Relaxed structures: amorphous SiO2/HfO2 with an oxide layer of 75% Ta and 25% Te

Each slab has the added oxide between SiO2 below and HfO2 above. Learned potentials melted, quenched and relaxed it. DFT then relaxed only its middle, for up to 12 steps.

A slab (Hf24O115Si24Ta6Te2), relaxed in r2SCAN:
171
Lattice="10.5 0 0 0 10.5 0 0 0 30" pbc="T T F"
O 0.204 5.249 5.308
O 2.096 7.242 5.441
O 9.776 2.42 5.563
O 7.37 8.236 5.646
O 7.091 1.838 5.709
O 10 7.893 5.664
O 4.869 7.239 5.777
O 8.949 10.359 5.772
Si 0.604 6.722 5.929
Si 10.411 3.842 6.145
Si 8.625 1.405 6.195
Si 8.78 8.806 6.245
O 4.255 3.054 6.313
Si 3.409 7.758 6.286
O 3.461 9.398 6.311
Si 6.324 7.329 6.499
Si 5.748 2.313 6.596
O 1.421 3.504 6.728
O 7.015 5.874 6.688
O 5.224 0.851 7.117
O 9.135 4.276 7.058
Si 2.862 2.906 7.235
Si 3.783 0.12 7.342
O 2.651 1.291 7.304
O 6.499 3.457 7.468
Si 7.624 4.631 7.512
O 0.657 6.54 7.546
O 8.755 1.414 7.838
O 3.221 7.095 7.764
O 8.639 8.682 7.893
O 6.136 8.044 7.963
Si 1.826 6.92 8.588
O 3.176 3.6 8.693
O 3.758 9.966 8.803
Si 7.291 8.768 8.853
O 7.843 4.937 9.076
O 7.026 10.352 9.101
Si 7.963 1.16 9.24
O 1.547 8.396 9.202
O 1.931 5.683 9.665
O 7.119 2.466 9.792
Si 2.492 9.596 9.774
O 1.609 0.44 10.059
Si 2.615 4.247 10.069
Si 7.688 3.914 10.349
O 7.647 8.107 10.261
O 9.073 0.896 10.383
O 1.771 3.022 10.721
O 9.036 3.431 11.153
O 3.077 9.044 11.166
Si 1.661 1.51 11.299
O 3.677 4.559 11.263
O 6.776 4.739 11.405
Si 9.307 1.887 11.654
Si 7.667 8.482 11.831
O 6.878 9.862 12.12
O 0.297 1.613 12.159
O 2.79 0.881 12.307
O 6.864 7.273 12.505
O 9.16 8.613 12.455
Si 2.785 9.745 12.6
Si 6.572 5.71 12.684
O 8.332 1.455 12.861
O 5.714 1.665 12.87
Si 3.715 4.765 12.874
Si 6.96 0.652 13.099
O 1.293 9.41 13.136
O 5.037 5.647 13.161
O 2.343 5.35 13.478
O 3.929 9.114 13.539
O 3.927 3.424 13.797
O 7.638 5.255 13.837
Ta 10.204 8.821 14.036
O 6.659 0.174 14.637
Ta 5.083 2.235 14.614
O 0.836 7.364 14.689
O 6.904 2.935 14.93
O 9.725 10.309 14.957
O 4.065 0.783 15.123
O 8.87 7.759 15.096
Hf 5.005 9.549 15.072
Ta 1.668 5.87 15.226
O 0.167 4.577 15.409
Te 7.529 4.566 15.594
O 3.428 6.426 15.746
O 6.363 8.049 15.929
O 5.902 5.307 16.071
Si 7.949 7.898 16.383
O 1.245 9.463 16.524
O 0.014 2.017 16.595
O 5.057 2.658 16.629
O 2.32 3.289 16.585
O 4.103 8.908 16.707
Hf 4.868 6.89 16.927
Hf 10.187 0.118 16.962
Ta 0.475 3.758 17.109
O 1.383 5.735 17.2
O 7.991 6.538 17.332
O 8.431 9.204 17.277
Ta 3.644 2.746 17.779
O 3.271 0.922 17.929
Hf 2.512 9.461 18.016
O 9.44 3.701 18.367
O 4.087 4.733 18.375
O 3.732 7.392 18.585
O 0.893 0.139 18.709
O 8.96 0.819 18.666
O 6.251 7.814 18.82
O 6.789 4.319 18.881
O 6.508 0.824 19.014
O 1.425 4.002 18.953
O 1.35 7.846 19.002
Hf 2.322 5.936 19.117
Hf 7.84 2.507 19.269
Ta 7.671 6.093 19.29
Hf 7.807 9.604 19.259
O 8.762 7.698 19.525
O 4.139 2.558 19.804
O 4.003 9.744 19.827
Hf 5.056 4.38 20.307
Te 4.873 8.035 20.269
Hf 0.041 0.745 20.428
Hf 5.121 0.899 20.43
Hf 0.022 4.019 20.449
O 8.93 5.322 20.356
Hf 0.05 7.968 20.498
O 9.165 2.439 20.695
O 3.631 5.66 20.688
O 9.177 9.725 20.684
O 0.964 5.986 20.787
O 6.391 6.04 20.781
O 6.446 2.557 20.907
O 6.351 9.47 20.855
O 1.192 2.392 20.978
O 1.192 9.555 21.028
O 0.028 0.744 22.583
O 5.276 0.743 22.584
O 0.027 4.242 22.58
O 5.276 4.243 22.585
O 0.026 7.748 22.582
O 5.277 7.742 22.582
O 2.555 0.747 22.777
O 7.805 0.741 22.782
O 2.555 4.246 22.779
O 7.803 4.239 22.779
O 2.554 7.748 22.774
O 7.804 7.744 22.78
Hf 1.441 2.496 23.065
Hf 6.689 2.49 23.069
Hf 1.441 5.998 23.062
Hf 6.691 5.992 23.067
Hf 1.438 9.497 23.063
Hf 6.69 9.493 23.068
Hf 4.024 0.744 24.169
Hf 9.278 0.742 24.171
Hf 4.027 4.245 24.17
Hf 9.277 4.241 24.166
Hf 4.024 7.746 24.166
Hf 9.277 7.745 24.168
O 0.072 2.496 24.538
O 5.321 2.493 24.542
O 0.073 5.997 24.536
O 5.323 5.997 24.542
O 0.068 9.497 24.538
O 5.315 9.493 24.536
O 2.879 2.497 24.594
O 8.13 2.493 24.596
O 2.881 5.998 24.589
O 8.133 5.992 24.591
O 2.874 9.497 24.593
O 8.126 9.493 24.601

A slab (Hf24O115Si24Ta6Te2), relaxed in r2SCAN:
171
Lattice="10.5 0 0 0 10.5 0 0 0 30" pbc="T T F"
O 7.592 0.254 5.434
O 5.003 0.852 5.424
O 8.409 8.034 5.439
O 2.281 0.068 5.71
O 10.147 10.115 5.66
O 7.334 5.437 5.811
O 4.732 4.597 5.874
O 6.743 2.852 5.979
Si 8.635 9.6 5.961
Si 6.46 1.243 6.094
O 2.041 4.934 6.147
Si 3.574 0.929 6.222
O 3.147 2.494 6.177
O 9.927 5.965 6.244
Si 8.407 6.592 6.269
Si 6.264 4.363 6.429
Si 3.355 4.049 6.562
Si 0.918 10.482 6.608
Si 0.693 5.272 7.015
O 0.814 1.424 7.331
O 8.428 9.501 7.571
O 3.861 0.274 7.698
O 6.341 0.931 7.687
O 0.218 3.897 7.68
O 7.872 6.981 7.762
O 0.94 9.397 7.812
O 5.873 8.886 7.878
O 6.105 4.55 8.061
O 3.555 4.084 8.188
O 1.153 6.205 8.243
Si 7.405 8.448 8.266
Si 5.293 10.36 8.339
Si 0.314 2.493 8.421
O 9.287 2.164 8.814
Si 4.897 4.13 9.101
Si 0.519 9.388 9.402
O 5.462 2.682 9.618
O 1.27 2.39 9.687
Si 0.763 6.455 9.795
O 10.474 7.898 9.772
O 5.044 0.017 9.922
O 7.521 8.379 9.928
O 9.932 10.483 10.022
Si 9.156 1.411 10.216
O 1.908 9.697 10.193
O 10.4 5.159 10.335
O 4.733 5.077 10.378
O 7.596 1.285 10.518
O 2.049 6.705 10.78
Si 6.496 2.415 10.857
O 3.352 2.085 11.003
Si 4.425 0.867 11.163
Si 1.768 2.251 11.219
O 9.636 2.558 11.292
O 6.937 3.906 11.311
Si 7.379 7.877 11.496
Si 10.238 4.071 11.566
Si 5.829 5.098 11.589
O 6.43 6.564 11.564
Si 2.1 10 11.783
O 1.314 0.91 12.032
O 5.623 1.597 11.961
O 1.282 3.604 11.986
O 3.688 10.256 12.084
O 8.725 7.378 12.281
Si 1.91 7.127 12.362
O 6.668 9.048 12.393
O 1.624 8.72 12.596
O 9.276 4.731 12.672
O 0.587 6.398 12.843
O 5.152 4.653 12.978
Si 9.526 6.276 13.21
O 3.131 6.682 13.305
Te 3.589 4.582 14.063
Ta 5.821 9.583 14.056
O 4.184 8.829 14.404
O 5.937 0.858 14.604
O 9.394 6.347 14.78
O 0.668 0.445 14.859
O 4.243 3.031 14.996
Te 9.534 1.274 15.332
O 4.359 5.708 15.317
O 6.756 8.728 15.319
Ta 3.263 7.42 15.497
O 7.357 3.274 15.697
O 1.749 6.204 15.816
O 8.49 10.321 15.779
Ta 5.773 2.367 15.946
O 1.912 8.769 15.928
Hf 10.412 6.259 16.569
Ta 1.53 10.429 16.642
O 7.5 6.798 16.664
O 3.103 0.747 16.909
O 10.363 1.278 17.017
O 9.46 4.495 17.022
O 4.235 7.701 16.971
O 9.709 8.075 17.017
Ta 7.925 8.688 16.967
Hf 7.374 4.95 17.168
O 5.79 1.138 17.335
O 5.569 3.808 17.372
O 6.497 8.742 18.316
O 1.006 10.057 18.427
O 0.516 5.766 18.584
O 8.612 9.874 18.563
O 5.873 5.986 18.747
Hf 4.399 0.796 18.777
O 3.492 2.61 18.842
O 8.556 2.585 18.859
O 0.577 2.678 18.915
O 8.323 5.491 18.87
O 3.295 6.022 18.877
O 3.618 9.471 18.936
Hf 4.626 7.668 19.024
Hf 9.921 0.886 19.113
Hf 4.513 4.402 19.083
Ta 9.915 4.255 19.197
O 6.096 0.77 19.983
Hf 7.381 9.393 20.198
O 6.072 4.015 20.317
Hf 1.818 6.189 20.304
O 0.864 7.906 20.32
Hf 1.996 9.503 20.315
Hf 7.276 2.41 20.396
Hf 2.032 2.554 20.374
Hf 7.197 6.132 20.402
O 0.806 0.761 20.599
O 0.769 4.386 20.635
O 5.989 7.835 20.567
O 3.351 0.845 20.715
O 8.483 7.727 20.732
O 8.591 0.713 20.782
O 3.334 4.239 20.804
O 8.686 4.194 20.84
O 3.349 7.733 20.774
O 2.202 2.504 22.435
O 7.45 2.507 22.446
O 2.199 6.008 22.439
O 2.197 9.499 22.435
O 7.445 9.503 22.448
O 7.446 6.01 22.452
O 4.73 2.503 22.636
O 9.977 2.505 22.64
O 4.729 6.003 22.633
O 9.975 6.005 22.64
O 4.726 9.501 22.641
O 9.973 9.501 22.644
Hf 3.617 0.752 22.918
Hf 8.865 0.753 22.93
Hf 3.615 4.253 22.918
Hf 8.863 4.254 22.933
Hf 3.612 7.751 22.921
Hf 8.859 7.753 22.934
Hf 0.955 2.501 24.023
Hf 6.2 2.502 24.03
Hf 0.95 6.002 24.026
Hf 6.194 6.002 24.033
Hf 0.953 9.499 24.025
Hf 6.198 9.501 24.033
O 2.248 0.749 24.389
O 7.495 0.755 24.401
O 2.248 4.248 24.392
O 7.495 4.25 24.407
O 5.052 4.255 24.45
O 2.248 7.755 24.399
O 7.495 7.757 24.413
O 5.053 0.754 24.452
O 10.308 0.753 24.453
O 10.307 4.255 24.454
O 5.051 7.749 24.452
O 10.306 7.75 24.457

A slab (Hf24O115Si24Ta6Te2), relaxed in r2SCAN:
171
Lattice="10.5 0 0 0 10.5 0 0 0 30" pbc="T T F"
O 1.678 7.81 5.268
O 2.26 10.498 5.501
O 1.025 2.388 5.711
O 9.948 6.637 5.733
O 1.518 5.007 5.766
O 4.038 8.484 5.92
O 7.526 5.428 6.039
Si 1.042 6.544 6.05
Si 2.509 8.99 6.026
Si 2.102 1.363 6.376
O 3.497 2.172 6.366
O 5.747 3.474 6.441
O 5.216 6.1 6.401
O 5.687 0.768 6.526
Si 0.705 3.779 6.486
O 9.637 4.157 6.459
Si 9.001 5.64 6.588
Si 6.244 4.941 6.887
Si 4.938 7.596 6.929
Si 4.978 2.168 6.98
O 6.199 8.6 7.201
O 1.365 6.654 7.649
O 2.074 9.091 7.579
Si 6.011 10.142 7.667
O 1.629 1.094 7.925
O 0.963 3.523 8.088
O 8.922 6.267 8.079
O 7.383 0.137 8.335
O 4.189 7.248 8.297
O 9.574 1.588 8.384
O 6.573 4.87 8.494
O 4.911 2.234 8.623
Si 1.471 7.997 8.574
Si 0.591 2.062 8.728
O 4.709 10.22 8.693
O 10.448 8.305 9.001
Si 8.236 1.189 9.203
Si 6.049 3.393 9.271
Si 9.239 7.247 9.332
O 7.414 2.545 9.484
O 8.023 8.238 9.73
O 2.192 7.483 9.895
Si 3.798 7.567 9.892
O 0.828 1.974 10.312
Si 4.888 10.233 10.336
O 8.644 0.346 10.526
O 5.381 3.664 10.693
O 9.485 6.322 10.653
O 3.933 8.999 10.658
Si 7.894 9.421 10.833
O 6.336 9.795 10.902
O 0.761 4.472 10.964
O 4.444 6.565 10.968
O 4.535 1.105 11.061
Si 1.346 3.028 11.436
O 2.931 3.07 11.433
Si 4.471 2.639 11.586
Si 10.072 5.262 11.7
O 8.518 8.889 12.205
O 8.923 4.23 12.316
Si 4.158 6.608 12.58
O 0.734 2.719 12.895
O 2.702 7.411 12.886
O 3.943 5.095 12.989
O 0.208 5.973 13.027
O 4.973 2.756 13.101
Te 9.286 2.629 13.39
O 5.345 7.335 13.41
O 0.168 8.532 13.729
Si 9.037 8.742 13.72
Te 1.305 7.028 14.11
O 7.455 2.018 14.256
O 8.29 7.371 14.28
Ta 4.041 3.812 14.441
O 8.615 10.044 14.558
O 3.058 2.112 14.765
O 9.622 3.607 14.977
O 2.435 4.755 14.974
O 5.676 5.243 15.034
Ta 6.53 7.221 14.963
O 5.127 0.609 15.05
Ta 7.009 0.495 15.259
O 6.407 8.953 15.452
Si 3.619 0.848 15.632
O 2.732 9.922 15.656
O 4.397 3.664 16.36
O 7.624 4.123 16.725
O 0.385 5.57 16.746
O 6.878 6.623 16.794
O 0.995 8.097 16.824
O 7.437 1.105 16.902
Ta 9.62 4.108 16.855
Hf 2.429 4.782 16.986
Ta 5.887 4.785 16.965
Si 1.888 9.461 16.997
O 0.694 3.059 17.145
O 4.013 6.085 17.119
O 3.704 1.214 17.18
O 0.891 0.142 17.419
O 2.838 8.972 18.293
Hf 0.263 7.062 18.403
O 9.125 2.972 18.462
O 5.802 3.142 18.496
O 2.865 3.602 18.524
O 9.175 5.571 18.524
O 9.063 8.22 18.58
Hf 0.398 1.614 18.659
O 9.149 0.406 18.823
O 5.808 5.64 18.798
O 2.073 6.066 18.775
O 5.76 8.175 18.801
O 5.748 0.563 18.914
Hf 7.433 1.683 18.938
Hf 4.064 1.837 19.003
Hf 7.445 7.047 19.012
Hf 4.02 7.098 18.968
O 2.206 1.123 19.391
O 0.549 8.521 19.952
O 0.561 3.231 20.121
Ta 9.277 9.574 20.175
Hf 2.276 9.783 20.229
Hf 5.761 4.269 20.321
Hf 9.307 4.337 20.252
Hf 2.231 4.476 20.26
Hf 5.705 9.609 20.289
O 7.525 3.181 20.431
O 3.882 8.474 20.503
O 7.603 8.503 20.51
O 4.071 3.218 20.619
O 3.995 5.785 20.61
O 0.292 0.361 20.703
O 4.08 0.45 20.728
O 7.565 0.456 20.689
O 0.397 5.704 20.687
O 7.555 5.774 20.662
O 2.246 9.821 22.349
O 5.744 9.823 22.35
O 9.247 9.826 22.348
O 2.244 4.571 22.36
O 5.747 4.571 22.361
O 9.247 4.572 22.363
O 2.245 1.847 22.544
O 5.746 1.847 22.547
O 9.246 1.852 22.545
O 9.247 7.098 22.543
O 2.246 7.095 22.555
O 5.747 7.095 22.553
Hf 0.495 0.732 22.831
Hf 3.994 0.731 22.829
Hf 7.496 0.734 22.83
Hf 0.495 5.98 22.844
Hf 3.996 5.981 22.845
Hf 7.497 5.98 22.845
Hf 2.246 3.313 23.939
Hf 5.746 3.313 23.942
Hf 9.246 3.314 23.943
Hf 2.246 8.569 23.936
Hf 5.747 8.57 23.936
Hf 9.247 8.568 23.93
O 0.497 4.606 24.316
O 3.995 4.606 24.314
O 7.495 4.606 24.318
O 0.495 9.859 24.302
O 3.994 9.86 24.303
O 7.492 9.859 24.299
O 0.496 2.164 24.362
O 3.994 2.164 24.36
O 7.496 2.164 24.364
O 0.491 7.419 24.366
O 3.997 7.419 24.368
O 7.5 7.42 24.365

A slab (Hf24O115Si24Ta6Te2), relaxed in r2SCAN:
171
Lattice="10.5 0 0 0 10.5 0 0 0 30" pbc="T T F"
O 5.72 2.302 5.317
O 0.426 2.668 5.252
O 3.056 2.138 5.374
O 8.345 2.953 5.404
O 6.562 4.777 5.882
Si 6.883 3.196 6.012
Si 9.728 3.36 6.112
Si 4.426 1.811 6.165
Si 1.737 2.535 6.207
O 10.031 4.957 6.237
O 4.343 6.039 6.207
O 3.531 8.483 6.285
O 1.696 6.511 6.386
O 4.562 0.267 6.541
Si 3.181 6.99 6.787
Si 5.746 5.693 6.931
O 1.871 3.975 6.976
Si 0.891 5.282 7.077
O 1.403 1.349 7.284
O 6.633 6.939 7.419
Si 4.098 9.515 7.408
O 4.299 2.592 7.588
O 6.863 2.815 7.607
O 9.836 2.84 7.667
O 9.449 0.381 8.141
Si 0.095 1.511 8.239
O 5.412 4.876 8.293
O 5.341 8.984 8.297
Si 5.512 3.273 8.407
O 3.284 7.019 8.421
O 7.892 8.933 8.469
O 0.522 5.616 8.616
Si 6.588 8.017 8.623
O 2.936 9.624 8.559
Si 8.699 10.015 9.3
Si 2.805 8.237 9.44
O 0.687 1.319 9.733
O 5.496 3.023 10.03
O 1.372 7.657 10.001
Si 1.108 6.022 10.076
O 7.699 0.488 10.15
O 6.37 7.725 10.154
O 9.506 9.114 10.408
O 2.544 5.521 10.704
O 3.762 8.629 10.684
O 6.203 5.399 10.9
O 0.06 5.232 11.055
Si 1.33 1.185 11.227
O 2.882 0.602 11.287
Si 5.596 3.99 11.358
Si 6.699 6.82 11.425
O 5.484 0.159 11.576
Si 4.002 9.96 11.61
Si 7.116 0.26 11.652
O 1.227 2.742 11.664
O 8.293 6.974 11.694
Si 8.972 8.463 11.809
Si 0.39 4.041 12.142
O 4.174 4.171 12.141
O 0.486 0.231 12.198
Si 2.942 5.232 12.266
O 7.71 9.389 12.277
O 6.681 3.557 12.454
O 7.782 1.364 12.63
O 9.444 3.551 12.708
O 5.842 7.324 12.689
O 10.12 8.393 12.935
Si 7.991 2.898 13.111
O 1.59 4.73 13.059
O 3.402 6.545 13.112
O 3.889 9.208 13.066
Si 4.473 7.724 13.443
Ta 0.417 9.817 13.977
O 1.819 0.732 14.327
O 7.873 3.017 14.704
O 9.447 0.076 14.755
O 4.837 7.792 15.017
O 1.014 8.645 15.323
O 4.25 2.696 15.613
Ta 2.982 1.278 15.659
O 4.17 10.367 15.709
O 7.634 8.647 15.776
Te 7.828 0.001 16.017
O 1.83 3.078 16.128
O 7.88 5.376 16.136
Te 7.4 3.549 16.556
Hf 3.57 4.254 16.739
Ta 4.759 8.742 16.67
O 9.192 3.065 16.958
Ta 7.872 7.059 16.992
O 9.644 7.451 17.033
O 3.061 8.227 17.033
O 5.372 4.931 17.068
Hf 1.168 7.636 17.131
O 2.221 5.713 17.184
O 9.215 0.127 17.332
O 2.013 0.829 17.252
O 6.135 10.203 17.295
Hf 0.487 2.42 17.369
O 5.939 7.456 17.503
O 3.559 3.846 18.711
O 7.229 3.951 18.685
O 0.973 9.029 18.706
O 0.879 3.726 18.809
O 7.758 6.505 18.812
O 4.182 9.272 18.931
O 4.126 1.254 18.986
O 7.558 1.336 19.002
Hf 5.882 5.517 19.007
O 0.728 6.504 18.96
O 0.353 1.161 19.073
O 7.721 9.3 19.144
Hf 2.389 0.122 19.239
O 3.947 6.33 19.166
Hf 5.822 0.148 19.34
Ta 2.232 5.418 19.344
Ta 9.089 0.214 19.358
Hf 4.044 2.726 20.449
Hf 7.535 2.939 20.442
Hf 7.724 7.846 20.544
Hf 0.59 7.936 20.494
Hf 4.115 7.957 20.519
O 2.27 1.649 20.635
Hf 0.412 2.769 20.581
O 5.913 6.922 20.574
O 5.825 1.716 20.745
O 9.171 1.583 20.773
O 5.718 4.252 20.76
O 2.308 6.824 20.826
O 9.55 9.532 20.849
O 9.312 4.044 20.942
O 2.268 4.213 20.922
O 9.41 6.978 20.88
O 2.373 9.411 20.912
O 5.768 9.434 20.967
O 0.574 3.069 22.601
O 4.076 3.069 22.598
O 7.583 3.067 22.602
O 0.573 8.321 22.59
O 4.075 8.321 22.591
O 7.579 8.316 22.593
O 0.573 0.347 22.785
O 4.077 0.347 22.787
O 7.576 0.344 22.782
O 0.571 5.595 22.793
O 4.073 5.594 22.794
O 7.576 5.593 22.794
Hf 2.321 4.48 23.084
Hf 5.824 4.482 23.085
Hf 9.323 4.476 23.088
Hf 2.323 9.733 23.071
Hf 5.825 9.73 23.075
Hf 9.325 9.727 23.071
Hf 0.573 1.812 24.181
Hf 4.076 1.816 24.18
Hf 7.577 1.809 24.18
Hf 0.572 7.068 24.177
Hf 4.072 7.069 24.177
Hf 7.574 7.066 24.18
O 2.321 8.361 24.543
O 5.82 8.362 24.549
O 9.324 8.359 24.549
O 2.324 0.666 24.6
O 5.829 0.665 24.603
O 9.323 0.661 24.601
O 2.326 3.107 24.555
O 5.823 3.108 24.555
O 9.325 3.104 24.563
O 2.321 5.919 24.608
O 5.824 5.921 24.607
O 9.322 5.917 24.61

A slab (Hf24O115Si24Ta6Te2), relaxed in r2SCAN:
171
Lattice="10.5 0 0 0 10.5 0 0 0 30" pbc="T T F"
O 8.34 2.939 5.245
O 9.342 5.638 5.484
O 2.795 9.296 5.675
O 4.373 0.968 5.832
O 0.444 3.66 5.843
O 0.24 7.899 5.808
Si 9.357 4.074 5.931
O 2.63 5.498 5.949
O 7.881 7.636 6.205
O 5.598 9.187 6.255
O 2.979 3.093 6.449
O 5.832 3.13 6.373
Si 9.432 7.019 6.351
Si 4.148 9.952 6.38
O 5.072 6.774 6.542
Si 1.552 8.604 6.547
Si 1.805 4.212 6.574
Si 4.413 2.364 6.681
Si 7.42 2.819 6.653
Si 6.339 7.835 6.819
Si 3.541 6.37 6.997
O 8.438 3.956 7.329
O 2.469 7.542 7.412
O 0.802 9.751 7.411
O 7.462 1.465 7.586
O 9.897 6.681 7.892
O 1.189 4.68 8.031
O 3.784 10.035 7.972
O 4.423 2.023 8.269
O 3.766 5.393 8.272
O 6.7 7.83 8.396
O 9.77 1.144 8.637
Si 0.62 0.262 8.65
O 1.883 1.278 8.651
Si 3.447 0.871 8.834
Si 0.252 5.694 8.892
Si 8.202 1.289 9.04
O 6.535 5.404 9.587
O 7.775 2.774 9.701
Si 2.955 5.522 9.706
O 1.498 6.303 9.733
Si 6.813 7.035 9.838
O 9.805 4.964 9.956
O 0.748 9.796 9.959
O 7.882 0.212 10.183
O 3.818 0.54 10.342
O 3.034 4.049 10.423
Si 6.92 3.986 10.385
O 8.342 7.05 10.447
O 3.741 6.486 10.73
O 5.559 3.323 10.924
O 6.004 7.812 11.019
Si 8.982 5.73 11.134
Si 4.106 3.574 11.587
O 7.858 4.63 11.591
Si 0.741 9.721 11.584
Si 8.307 0.223 11.784
Si 3.432 0.688 11.901
O 9.834 10.336 12.017
O 1.957 0.111 12.161
O 0.821 8.252 12.204
O 3.51 2.249 12.274
Si 3.517 6.245 12.324
O 8.276 1.733 12.423
O 9.88 6.068 12.405
O 7.286 9.719 12.466
O 4.519 10.241 12.647
O 4.247 4.809 12.652
Ta 5.643 8.764 12.711
O 1.982 6.049 12.761
O 4.235 7.47 13.033
Si 0.637 6.892 13.053
Te 9.591 2.956 13.18
O 0.574 2.089 13.832
O 5.876 2.268 13.936
O 6.044 8.525 14.542
O 0.328 6.979 14.617
O 8.681 2.93 14.799
O 7.966 0.133 15.184
Ta 6.981 1.709 15.2
O 2.989 4.563 15.205
Te 4.819 4.842 15.437
O 0.221 10.201 15.367
O 3.121 1.269 15.493
Hf 1.119 1.36 15.706
O 4.533 6.712 15.685
Si 5.192 8.181 15.897
O 8.639 8.012 16.078
O 4.035 9.291 16.131
Ta 10.071 6.9 16.402
O 5.645 1.045 16.53
O 9.342 5.154 16.495
O 1.011 3.333 16.645
Hf 9.217 9.903 16.631
O 7.279 2.874 16.723
Ta 3.872 0.482 17.033
O 9.935 1.415 17.071
O 4.456 4.426 17.215
Ta 2.334 4.553 17.177
O 1.382 6.07 17.159
O 6.106 8.158 17.239
Hf 9.24 3.378 17.299
O 0.384 8.431 17.27
O 2.002 0.742 17.648
O 7.521 0.243 18.227
Hf 6.485 1.91 18.413
O 4.407 2.023 18.527
O 9.323 6.841 18.67
O 4 6.929 18.67
O 4.417 9.818 18.752
O 9.716 9.969 18.841
O 7.777 3.555 18.852
Ta 5.529 7.966 19.041
Hf 0.568 1.032 19.103
O 10.261 2.958 19.077
O 2.561 4.293 19.061
Hf 0.349 8.123 19.287
O 6.473 6.382 19.549
O 1.552 9.67 19.845
O 1.418 6.733 20.147
O 6.954 8.712 20.216
Hf 8.2 10.261 20.225
O 2.095 1.571 20.3
Hf 3.555 2.902 20.265
Hf 8.275 6.665 20.349
O 7.214 1.572 20.358
Hf 3.248 6.319 20.39
Hf 8.772 3.023 20.474
Hf 3.349 10.171 20.466
O 9.749 1.178 20.872
O 9.228 4.926 20.918
O 4.237 8.232 20.852
O 9.506 8.315 20.879
O 4.526 1.246 20.997
O 4.322 4.685 20.959
O 3.15 3.046 22.573
O 8.402 3.046 22.564
O 3.152 6.545 22.575
O 8.403 6.545 22.564
O 3.15 10.047 22.574
O 8.401 10.047 22.564
O 0.429 3.043 22.764
O 5.676 3.041 22.769
O 0.43 6.543 22.762
O 5.677 6.54 22.767
O 0.428 10.041 22.765
O 5.676 10.041 22.769
Hf 9.816 1.292 23.049
Hf 9.815 4.792 23.048
Hf 9.816 8.291 23.048
Hf 4.563 1.292 23.061
Hf 4.563 4.791 23.06
Hf 4.565 8.291 23.059
Hf 7.152 6.54 24.15
Hf 1.898 3.041 24.157
Hf 7.152 3.04 24.151
Hf 1.898 6.541 24.156
Hf 1.899 10.04 24.157
Hf 7.152 10.04 24.151
O 3.193 1.295 24.533
O 8.445 1.294 24.521
O 3.193 4.792 24.532
O 8.445 4.793 24.519
O 3.193 8.294 24.53
O 8.444 8.293 24.518
O 0.752 1.291 24.577
O 6.006 1.29 24.582
O 0.751 4.793 24.578
O 6.005 4.791 24.581
O 0.751 8.29 24.578
O 6.005 8.29 24.582
